Relaxed structures: CaInNH2

Hydrostatic pressure was applied to CaInNH2. The atoms and the lattice relaxed at each pressure.

CaInNH2 (P-6m2), unstable to distortion according to a learned potential, relaxed in rev-vdW-DF2 (Quantum ESPRESSO) (doubtful):
{"group": "P-6m2", "cell": {"a": 3.538, "c": 9.368}, "sites": [["Ca", "1f", "2/3", "1/3", 0.5], ["H", "2g", 0, 0, 0.3779], ["In", "1c", "1/3", "2/3", 0], ["N", "1a", 0, 0, 0]]}

CaInNH2 (P-6m2), at 1 GPa, relaxed in rev-vdW-DF2 (Quantum ESPRESSO):
{"group": "P-6m2", "cell": {"a": 3.522, "c": 8.772}, "sites": [["Ca", "1f", "2/3", "1/3", 0.5], ["H", "2g", 0, 0, 0.3706], ["In", "1c", "1/3", "2/3", 0], ["N", "1a", 0, 0, 0]]}

CaInNH2 (P-6m2), at 2 GPa, relaxed in rev-vdW-DF2 (Quantum ESPRESSO):
{"group": "P-6m2", "cell": {"a": 3.508, "c": 8.439}, "sites": [["Ca", "1f", "2/3", "1/3", 0.5], ["H", "2g", 0, 0, 0.3666], ["In", "1c", "1/3", "2/3", 0], ["N", "1a", 0, 0, 0]]}

CaInNH2 (P-6m2), at 3 GPa, relaxed in rev-vdW-DF2 (Quantum ESPRESSO):
{"group": "P-6m2", "cell": {"a": 3.496, "c": 8.204}, "sites": [["Ca", "1f", "2/3", "1/3", 0.5], ["H", "2g", 0, 0, 0.3638], ["In", "1c", "1/3", "2/3", 0], ["N", "1a", 0, 0, 0]]}
